Relaxed structures: Pnnm CuSe2(101) on Fm-3m RbCl(110)

3 cells of CuSe2(101) on 4 of RbCl(110), with [10-1] along [001]; the film is strained by +4.9% and −0.3% in the plane and −2.8% along its normal. The learned potential PET-MAD placed the film on the substrate, for up to three pairs of terminations. DFT then relaxed up to 6 Å on each side of the interface, with the rest of the substrate held and the rest of the film rigid, and the same atoms of each slab alone.

The interface (32 Cl, 24 Cu, 32 Rb and 48 Se atoms), relaxed in r2SCAN+rVV10:
136
Lattice="0 6.5535 0 -18.536 0 0 0 0 43.2" pbc="T T F"
Rb -16.225 3.276 7.19
Rb -11.591 3.276 7.19
Rb -6.957 3.276 7.19
Rb -2.323 3.276 7.19
Cl -16.21 6.552 7.184
Cl -11.576 6.552 7.184
Cl -6.942 6.552 7.184
Cl -2.308 6.552 7.184
Rb -18.531 0.005 9.406
Rb -13.897 0.005 9.406
Rb -9.263 0.005 9.406
Rb -4.629 0.005 9.406
Cl -13.905 3.28 9.374
Cl -9.271 3.28 9.374
Cl -4.637 3.28 9.374
Cl -0.003 3.28 9.374
Cl -16.219 0 11.751
Cl -11.585 0 11.751
Cl -6.951 0 11.751
Cl -2.317 0 11.751
Rb -16.219 3.277 11.751
Rb -11.585 3.277 11.751
Rb -6.951 3.277 11.751
Rb -2.317 3.277 11.751
Rb -13.902 0 14.068
Rb -9.268 0 14.068
Rb -4.634 0 14.068
Rb 0 0 14.068
Cl -13.902 3.277 14.068
Cl -9.268 3.277 14.068
Cl -4.634 3.277 14.068
Cl 0 3.277 14.068
Cl -16.219 0 16.385
Cl -11.585 0 16.385
Cl -6.951 0 16.385
Cl -2.317 0 16.385
Rb -16.219 3.277 16.385
Rb -11.585 3.277 16.385
Rb -6.951 3.277 16.385
Rb -2.317 3.277 16.385
Rb -13.902 0 18.702
Rb -9.268 0 18.702
Rb -4.634 0 18.702
Rb 0 0 18.702
Cl -13.902 3.277 18.702
Cl -9.268 3.277 18.702
Cl -4.634 3.277 18.702
Cl 0 3.277 18.702
Cl -2.343 0.086 21.033
Rb -16.204 3.26 20.997
Cl -16.221 6.537 20.966
Cl -11.563 6.463 21.003
Cl -6.95 0.014 21.119
Rb -11.567 3.188 21.062
Rb -2.357 3.36 21.062
Rb -6.952 3.292 21.156
Rb -13.911 6.438 23.12
Rb -18.509 0.061 23.159
Cl -18.506 3.389 23.177
Rb -4.588 0.145 23.34
Cl -13.933 3.106 23.257
Rb -9.346 6.45 23.328
Cl -9.327 3.138 23.362
Cl -4.586 3.489 23.441
Se -12.289 1.803 25.978
Se -18.481 1.841 26.148
Se -6.182 1.805 26.105
Se -7.672 5.127 26.197
Se -1.534 5.149 26.157
Se -13.838 5.15 26.285
Cu -5.463 4.133 26.743
Cu -2.168 0.955 26.849
Cu -11.659 4.056 26.804
Cu -17.854 4.19 26.809
Cu -14.487 0.995 26.851
Cu -8.373 0.985 26.858
Se -16.962 0.297 27.11
Se -10.782 0.312 27.075
Se -4.63 0.291 27.079
Se -9.175 3.541 27.101
Se -15.372 3.561 27.105
Se -3.013 3.552 27.081
Se -12.246 4.188 29.142
Se -6.071 4.181 29.122
Se -13.873 0.946 29.194
Se -7.701 0.917 29.192
Se -1.529 0.926 29.181
Se -18.446 4.202 29.162
Cu -11.47 0.146 29.544
Cu -8.483 3.416 29.547
Cu -2.321 3.419 29.541
Cu -17.652 0.133 29.564
Cu -5.303 0.119 29.554
Cu -14.676 3.423 29.556
Se -17.015 2.637 30.165
Se -10.822 2.632 30.169
Se -4.651 2.63 30.155
Se -15.311 5.914 30.158
Se -9.142 5.902 30.16
Se -2.965 5.905 30.159
Se -13.893 3.254 31.987
Se -7.714 3.254 31.987
Se -1.536 3.254 31.987
Se -18.433 6.531 31.99
Se -12.254 6.531 31.99
Se -6.075 6.531 31.99
Cu -17.761 2.491 32.588
Cu -11.582 2.491 32.588
Cu -5.404 2.491 32.588
Cu -14.57 5.776 32.586
Cu -8.392 5.776 32.586
Cu -2.213 5.776 32.586
Se -15.375 1.704 32.95
Se -9.197 1.704 32.95
Se -3.018 1.704 32.95
Se -16.952 4.982 32.953
Se -10.774 4.982 32.953
Se -4.595 4.982 32.953
Se -18.456 2.304 35.071
Se -12.277 2.304 35.071
Se -6.099 2.304 35.071
Se -13.87 5.582 35.07
Se -7.691 5.582 35.07
Se -1.512 5.582 35.07
Cu -14.741 1.649 35.274
Cu -8.562 1.649 35.274
Cu -2.383 1.649 35.274
Cu -17.598 4.898 35.276
Cu -11.42 4.898 35.276
Cu -5.241 4.898 35.276
Se -16.944 0.746 36.014
Se -10.765 0.746 36.014
Se -4.586 0.746 36.014
Se -15.385 4.026 36.014
Se -9.207 4.026 36.014
Se -3.028 4.026 36.014

The strained slab of Pnnm CuSe2(101) alone (24 Cu and 48 Se atoms), relaxed in r2SCAN+rVV10:
72
Lattice="0 6.5535 0 -18.536 0 0 0 0 23.04" pbc="T T F"
Se -18.482 1.827 6.582
Se -12.303 1.83 6.585
Se -6.124 1.828 6.583
Se -13.853 5.106 6.586
Se -7.674 5.105 6.584
Se -1.496 5.104 6.584
Cu -14.498 0.91 7.291
Cu -8.316 0.903 7.292
Cu -2.14 0.905 7.291
Cu -17.845 4.17 7.292
Cu -11.662 4.178 7.292
Cu -5.484 4.174 7.292
Se -16.969 0.279 7.542
Se -10.791 0.278 7.542
Se -4.612 0.278 7.542
Se -15.363 3.552 7.543
Se -9.186 3.554 7.544
Se -3.007 3.552 7.543
Se -13.888 0.888 9.632
Se -7.709 0.889 9.632
Se -1.531 0.889 9.631
Se -18.443 4.167 9.633
Se -12.265 4.166 9.633
Se -6.086 4.167 9.633
Cu -17.654 0.107 10.006
Cu -11.475 0.106 10.006
Cu -5.297 0.106 10.006
Cu -14.677 3.38 10.005
Cu -8.5 3.383 10.004
Cu -2.32 3.381 10.005
Se -17.01 2.589 10.613
Se -10.832 2.589 10.613
Se -4.653 2.589 10.613
Se -15.321 5.865 10.612
Se -9.142 5.866 10.612
Se -2.964 5.865 10.612
Se -13.895 3.172 12.442
Se -7.717 3.172 12.442
Se -1.538 3.172 12.442
Se -18.435 6.45 12.445
Se -12.256 6.45 12.445
Se -6.078 6.45 12.445
Cu -17.763 2.41 13.043
Cu -11.585 2.41 13.043
Cu -5.406 2.41 13.043
Cu -14.572 5.695 13.04
Cu -8.394 5.695 13.04
Cu -2.215 5.695 13.04
Se -15.378 1.623 13.405
Se -9.199 1.623 13.405
Se -3.02 1.623 13.405
Se -16.955 4.901 13.408
Se -10.776 4.901 13.408
Se -4.597 4.901 13.408
Se -18.458 2.223 15.525
Se -12.28 2.223 15.525
Se -6.101 2.223 15.525
Se -13.872 5.501 15.525
Se -7.693 5.501 15.525
Se -1.514 5.501 15.525
Cu -14.743 1.568 15.729
Cu -8.564 1.568 15.729
Cu -2.386 1.568 15.729
Cu -17.601 4.816 15.73
Cu -11.422 4.816 15.73
Cu -5.243 4.816 15.73
Se -16.946 0.665 16.469
Se -10.767 0.665 16.469
Se -4.588 0.665 16.469
Se -15.387 3.945 16.469
Se -9.209 3.945 16.469
Se -3.03 3.945 16.469
